Relaxed surfaces of SiNi2O4 (Fd-3m)

Miller indices refer to the conventional cell with roughly a = 8.1 Å. A slab's termination, or an adsorbate's site, needn't be the most stable one. Unless it was free, the lattice is the bulk crystal's, which may come from another functional.

A (100) slab (16 Ni, 32 O and 8 Si atoms), relaxed in r2SCAN:
56
Lattice="5.6871 0 0 0 5.6871 0 0 0 30.0479" pbc="T T F"
O 3.03 2.875 6.962
O 5.501 2.875 6.962
Ni 1.422 3.525 7.124
Si 4.265 2.883 7.958
O 4.265 1.478 8.918
O 4.265 4.295 8.914
Ni 0.046 0.053 9.034
Ni 2.797 0.053 9.034
O 1.422 4.193 9.033
O 1.422 1.475 9.119
Si 1.422 2.835 10.016
Ni 4.265 1.448 10.994
O 0.058 2.876 10.96
O 2.785 2.876 10.96
Ni 4.265 4.293 10.987
O 0.067 0.017 11.06
O 2.776 0.017 11.06
Si 1.422 0.023 12.016
O 1.422 1.379 12.962
Ni 2.848 2.871 13.014
Ni 5.683 2.871 13.014
O 1.422 4.359 12.968
O 4.265 1.378 13.061
O 4.265 4.36 13.063
Si 4.265 0.025 14.016
O 2.912 0.026 14.971
O 5.618 0.026 14.971
Ni 1.422 1.447 15.022
Ni 1.422 4.292 15.025
O 2.912 2.87 15.073
O 5.619 2.87 15.073
Si 4.265 2.869 16.029
Ni 2.847 0.026 17.03
Ni 5.683 0.026 17.03
O 4.265 1.516 16.983
O 4.265 4.22 16.986
O 1.422 1.514 17.079
O 1.422 4.222 17.085
Si 1.422 2.866 18.029
O 0.067 2.861 18.984
O 2.776 2.861 18.984
O 0.056 0.03 19.083
O 2.787 0.03 19.083
Ni 4.265 1.451 19.059
Ni 4.265 4.289 19.058
Si 1.422 5.675 20.025
O 1.422 4.32 20.927
O 1.422 1.349 21.002
Ni 0.045 2.896 21.012
Ni 2.798 2.896 21.012
O 4.265 1.454 21.13
O 4.265 4.325 21.139
Si 4.265 0.046 22.091
Ni 1.422 0.699 22.913
O 3.029 0.05 23.086
O 5.502 0.05 23.086

A (100) slab (16 Ni, 32 O and 8 Si atoms, net moment 2 μB), relaxed in r2SCAN with the first 21 atoms held:
56
Lattice="5.6871 0 0 0 5.6871 0 0 0 29.0943" pbc="T T F"
Si 1.422 0 12.062
O 1.422 1.353 13.017
O 1.422 4.334 13.017
O 4.265 1.353 13.117
Ni 2.844 2.844 13.065
Ni 5.686 2.844 13.065
O 4.265 4.334 13.117
Si 4.265 0 14.07
O 2.912 0 15.024
O 5.618 0 15.024
Ni 1.422 1.421 15.075
O 2.912 2.844 15.124
O 5.619 2.844 15.124
Ni 1.422 4.266 15.075
Si 4.265 2.844 16.079
O 4.265 1.49 17.034
O 4.265 4.197 17.034
Ni 0.001 0 17.082
Ni 2.843 0 17.082
O 1.422 1.491 17.134
O 1.422 4.197 17.134
O 0.264 0 7.094
O 2.58 0 7.094
Ni 1.422 1.44 7.144
O 0.011 2.844 7.11
O 2.833 2.844 7.11
Ni 1.422 4.247 7.144
Si 4.265 2.844 7.977
O 4.265 1.483 8.944
O 4.265 4.204 8.944
Ni 0.002 0 9.023
Ni 2.841 0 9.023
O 1.422 1.492 9.16
O 1.422 4.195 9.16
Si 1.422 2.844 10.097
Ni 4.265 1.418 11.045
O 0.056 2.844 11.023
O 2.788 2.844 11.023
Ni 4.265 4.269 11.045
O 0.063 0 11.11
O 2.78 0 11.11
Si 1.422 2.844 18.078
O 0.066 2.844 19.028
O 2.778 2.844 19.028
O 0.061 0 19.147
O 2.783 0 19.147
Ni 4.265 1.42 19.101
Ni 4.265 4.267 19.101
Si 1.422 0 20.118
O 1.422 1.359 21.044
Ni 0.072 2.844 21.036
Ni 2.772 2.844 21.036
O 1.422 4.328 21.044
O 4.265 1.393 21.177
O 4.265 4.294 21.177
Si 4.265 0 22.132

A (210) slab (24 Ni, 48 O and 12 Si atoms), relaxed in r2SCAN with the first 34 atoms held:
84
Lattice="8.0428 0 0 4.0214 8.9842 0 0 0 24.7673" pbc="T T F"
O 8.091 5.357 10.519
O 1.962 0.821 10.606
Ni 4.021 0.889 10.585
O 6.081 0.954 10.564
Ni 6.033 5.381 10.586
O 3.973 5.403 10.651
Si 5.027 8.524 11.035
O 7.994 2.662 11.419
Ni 2.011 2.684 11.484
O 10.102 7.11 11.505
O 5.983 7.243 11.464
Ni 8.042 7.175 11.484
O 4.07 2.708 11.55
Si 3.016 5.828 11.934
O 4.07 8.949 12.317
O 3.973 0.011 12.449
O 5.983 4.413 12.404
O 2.059 4.546 12.362
Ni 8.042 4.481 12.383
Ni 10.054 8.973 12.384
Si 5.027 3.132 12.833
O 3.973 6.254 13.217
O 2.059 1.718 13.304
Ni 8.042 1.783 13.282
O 5.983 1.851 13.262
Ni 6.033 6.276 13.282
O 8.091 6.3 13.348
Si 3.016 0.436 13.732
O 4.07 3.557 14.115
Ni 2.011 3.581 14.182
O 7.994 3.603 14.247
O 10.005 8.005 14.202
Ni 4.021 8.073 14.181
O 6.081 8.138 14.16
O 5.937 2.633 6.835
O 7.785 7.518 6.949
Ni 8.967 6.184 7.094
Si 5.33 1.509 7.707
O 6.072 0.093 7.846
Ni 6.154 4.393 7.806
O 4.249 4.615 7.936
O 8.232 4.599 7.882
O 5.9 8.972 7.946
Ni 8.014 0.067 8.054
Si 6.933 7.74 8.304
O 4.036 1.744 8.65
O 6.094 6.379 8.725
Ni 1.933 1.758 8.805
Ni 4.06 6.247 8.804
O 10.006 6.175 8.766
O 7.998 1.807 8.899
Si 9.062 4.878 9.265
O 1.981 3.598 9.647
Ni 4.046 3.623 9.607
Ni 10.015 8.031 9.632
O 7.964 8.089 9.597
O 6.123 3.504 9.682
O 4.039 8.081 9.775
Si 7.053 2.231 10.157
Si 9.085 6.711 14.589
O 3.968 0.913 14.985
O 9.994 5.409 15.04
Ni 6.091 1.005 15.1
O 6.05 5.338 15.141
O 8.157 0.842 15.186
Ni 3.983 5.386 15.18
Si 7.03 4.052 15.577
Ni 4.1 2.725 15.937
O 6.059 2.809 15.945
O 8.158 7.055 15.919
Ni 6.079 7.124 15.961
O 3.975 7.245 16.115
Si 1.01 0.893 16.61
O 1.789 2.311 16.585
O 5.877 0.043 16.735
Ni 1.892 4.2 16.748
Ni 8.073 8.885 16.676
O 3.701 4.333 16.797
O 7.968 4.519 16.84
O 6.238 8.791 16.847
Si 11.097 8.074 17.281
Ni 8.91 6.116 17.516
O 8.069 0.308 17.796
O 10.33 7.012 18.235

A (310) slab (40 Ni, 80 O and 20 Si atoms), relaxed in r2SCAN:
140
Lattice="8.0339 0 0 0 12.7168 0 0 0 27.8459" pbc="T T F"
O 1.897 4.109 6.876
Ni 1.372 2.445 7.31
O 5.437 10.593 7.357
O 7.8 11.817 7.375
O 0.318 6.078 7.572
Si 1.089 4.8 8.09
Si 6.808 10.798 8.133
Ni 0.995 0.026 8.24
O 2.446 1.276 8.22
Ni 7.51 7.535 8.241
O 5.668 7.705 8.245
O 0.12 3.428 8.588
O 7.833 9.54 8.683
Ni 4.292 11.171 8.832
O 4.257 3.114 8.869
Ni 6.197 3.341 8.945
O 3.685 9.349 8.98
Ni 1.8 9.639 9.026
O 2.084 5.166 9.387
Si 4.808 8.245 9.448
Si 3.3 1.927 9.462
Ni 4.131 5.053 9.466
O 1.915 11.528 9.524
O 6.122 11.495 9.536
O 6.104 5.133 9.578
O 4.179 0.658 10.017
O 0.153 0.576 10.058
O 3.911 6.976 10.086
Ni 6.159 0.632 10.198
Ni 1.914 7.009 10.197
O 7.94 6.967 10.164
O 2.204 2.512 10.594
Ni 0.149 2.551 10.604
O 5.821 8.866 10.661
Ni 7.881 8.905 10.734
O 6.103 2.575 10.802
Si 7.035 5.717 10.773
Si 1.017 12.065 10.804
O 1.915 8.927 10.878
Ni 2.078 4.446 11.343
O 0.015 4.507 11.313
O 4.133 4.366 11.401
Ni 5.93 10.786 11.388
O 0.026 10.879 11.364
O 3.905 10.726 11.459
Ni 4.041 12.67 11.948
Si 5.099 3.165 12.01
Ni 3.997 6.339 12.014
O 6.069 6.317 11.971
Si 2.961 9.542 12.043
O 1.986 12.697 11.965
O 6.123 0.043 12.098
O 1.926 6.372 12.098
O 0.016 1.844 12.639
Ni 2.082 1.911 12.616
O 4.143 1.949 12.592
O 3.895 8.298 12.617
Ni 5.956 8.263 12.629
O 8.025 8.19 12.692
O 6.035 3.765 13.23
Si 7.085 0.658 13.294
Ni 0.059 3.805 13.276
O 2.123 3.823 13.323
Si 0.962 6.992 13.298
O 2.001 10.143 13.256
O 5.935 10.192 13.345
Ni 7.991 10.168 13.289
O 3.993 5.649 13.942
Ni 6.042 5.714 13.919
O 0.051 5.752 13.902
O 4.068 12.045 13.938
Ni 2.025 12.084 13.921
O 8.01 12.149 13.898
O 6.14 1.257 14.517
Si 3.068 4.423 14.546
O 1.918 7.605 14.495
Si 4.979 10.805 14.541
O 2.018 1.315 14.611
Ni 4.076 1.276 14.564
Ni 3.974 7.629 14.551
O 6.018 7.654 14.584
O 4.009 9.608 15.148
O 0.126 3.132 15.248
O 4.033 3.237 15.201
Ni 6.099 3.17 15.224
Ni 1.939 9.534 15.21
O 7.912 9.499 15.223
O 2.106 5.037 15.742
O 5.943 11.425 15.742
Si 1.082 1.915 15.83
Si 6.978 8.255 15.797
Ni 8.013 11.459 15.825
Ni 0.024 5.127 15.892
O 6.003 5.101 15.875
O 2.052 11.481 15.869
O 0.116 0.715 16.44
O 7.921 7.071 16.381
O 4.032 0.574 16.527
Ni 6.095 0.634 16.497
O 4.043 6.919 16.476
Ni 1.913 7.012 16.451
O 2.086 2.506 17.038
Si 5.034 5.733 17.036
O 5.932 8.87 16.962
Ni 3.864 8.892 17.106
Si 3.018 12.08 17.067
Ni 4.166 2.53 17.235
O 6.221 2.569 17.246
O 1.804 8.932 17.18
Ni 2.142 4.448 17.642
Ni 5.93 10.788 17.643
O 3.923 10.83 17.676
O 0.162 4.423 17.824
O 4.17 4.505 17.782
O 7.928 10.822 17.754
O 2.105 6.303 18.303
O 5.932 6.27 18.316
O 2.087 12.664 18.262
Ni 0.114 0.027 18.374
Si 7.317 3.154 18.378
Si 0.791 9.552 18.392
O 6.101 12.632 18.453
Ni 5.816 8.159 18.815
Ni 2.18 1.739 18.895
O 7.701 8.449 18.86
O 0.24 1.967 18.971
Ni 0.274 6.625 19.004
O 3.815 8.257 19.158
O 4.137 1.652 19.252
O 6.462 3.804 19.621
Ni 5.012 5.055 19.6
O 1.65 10.092 19.595
Ni 3.493 10.262 19.599
Si 2.79 6.999 19.707
Si 5.106 0.28 19.75
O 4.335 11.719 20.268
Ni 5.389 2.636 20.53
O 3.781 5.979 20.464
O 1.418 7.203 20.482
O 5.913 0.971 20.965

A (311) slab (40 Ni, 80 O and 20 Si atoms), relaxed in r2SCAN:
140
Lattice="9.8431 0 0 -3.2714 10.8871 0 0 0 26.1038" pbc="T T F"
Ni 5.716 0.26 7.344
O 5.828 4.486 7.521
O 4.884 7.676 7.516
O 6.503 1.961 7.599
O 0.823 4.682 7.564
O -0.863 10.144 7.579
O 4.037 10.149 7.6
O 1.862 2.055 7.708
O 0.241 7.482 7.687
Ni 5.987 6.268 7.989
Ni 3.26 0.994 8.229
Ni 8.094 0.967 8.188
Ni 2.533 3.76 8.23
Si -0.532 4.281 8.247
Ni 1.718 6.429 8.23
Ni 0.804 9.148 8.223
Si -2.216 9.719 8.262
Si 5.78 3.198 8.442
Si 4.12 8.713 8.438
O -0.807 2.751 8.665
O -1.579 5.379 8.711
O -2.453 8.222 8.718
O -3.261 10.865 8.676
O 4.226 2.713 8.785
O 2.561 8.249 8.774
O 3.305 5.451 8.901
O 4.89 0 8.998
Ni -0.794 7.166 9.319
Ni 0.884 1.755 9.37
O 6.557 3.426 9.926
O 4.897 8.947 9.924
O 7.287 0.722 10.041
O 5.641 6.155 9.979
O 2.463 0.65 10.109
O 1.586 3.54 10.087
O 0.826 6.094 10.09
O -0.048 8.992 10.096
Si 4.072 5.683 10.298
Si 5.734 0.254 10.4
Ni 3.29 2.487 10.616
Ni 8.2 2.459 10.64
Ni 7.355 5.205 10.567
Ni 1.647 7.917 10.6
Ni 6.54 7.888 10.577
Ni 5.73 10.659 10.644
Si 0.832 4.709 10.974
Si -0.808 10.145 10.99
O 4.958 1.435 11.233
O -0.743 4.225 11.194
O 4.104 4.279 11.194
O 3.327 6.879 11.186
O -2.386 9.675 11.193
O 2.468 9.72 11.221
O 0.033 1.497 11.305
O -1.615 6.935 11.275
Ni 5.753 3.232 11.814
Ni 4.12 8.66 11.806
O 1.597 4.935 12.41
O 0.731 7.645 12.439
O -0.042 10.385 12.42
O 2.37 2.205 12.458
O 7.389 2.156 12.505
O 6.528 5.018 12.473
O 5.752 7.599 12.477
O 4.888 10.462 12.506
Si -0.835 7.171 12.711
Si 0.81 1.735 12.755
Ni 2.467 6.677 13.028
Ni 4.09 1.244 13.078
Ni 3.279 3.963 13.053
Ni 8.201 3.961 13.052
Ni 1.642 9.405 13.052
Ni 6.564 9.406 13.051
Si 5.748 6.189 13.349
Si 7.392 0.752 13.393
O 0.805 0.324 13.628
O 0.029 2.906 13.631
O 4.189 5.718 13.649
O -0.829 5.767 13.6
O -1.604 8.349 13.597
O 5.827 0.277 13.664
O 4.961 2.987 13.693
O 3.326 8.425 13.685
Ni 0.809 4.693 14.291
Ni -0.833 10.151 14.297
O 8.171 0.988 14.83
O 6.526 6.427 14.796
O 3.229 1.048 14.92
O 2.456 3.646 14.912
O 7.303 3.696 14.911
O 1.6 6.49 14.874
O 0.816 9.091 14.883
O 5.67 9.135 14.91
Si 5.727 3.211 15.129
Si 4.092 8.665 15.117
Ni 0.015 0.039 15.53
Ni 4.909 0.007 15.499
Ni -0.797 2.717 15.537
Ni 3.271 5.437 15.489
Ni -1.641 5.465 15.465
Ni -2.447 8.151 15.461
Si 0.821 7.671 15.705
Si 2.487 2.243 15.809
O 5.733 1.825 16.015
O 4.972 4.378 16.013
O 4.098 7.275 16.006
O 3.328 9.818 16.009
O 0.918 1.771 16.132
O -0.731 7.202 16.063
O 0.002 4.502 16.177
O -1.615 9.867 16.176
Ni 5.695 6.16 16.73
Ni 7.355 0.752 16.782
O 1.662 7.928 17.107
O 3.249 2.475 17.209
O 2.331 5.215 17.323
O 0.72 10.565 17.327
O 8.14 2.535 17.39
O 7.38 5.163 17.442
O 6.55 7.949 17.429
O 5.733 10.581 17.383
Si 0.775 4.738 17.662
Si -0.839 10.102 17.66
Si 5.497 9.087 17.844
Ni 4.835 1.494 17.877
Si 7.097 3.635 17.859
Ni 4.033 4.171 17.877
Ni 3.301 6.932 17.868
Ni -1.549 6.957 17.916
Ni 2.472 9.666 17.889
Ni 0.588 1.672 18.126
O 6.308 0.44 18.414
O 4.713 5.864 18.387
O 5.742 3.236 18.542
O 0.059 5.983 18.503
O -0.754 8.664 18.497
O 4.145 8.667 18.531
O 1.668 0.247 18.588
O 0.715 3.454 18.589
Ni 0.84 7.69 18.766
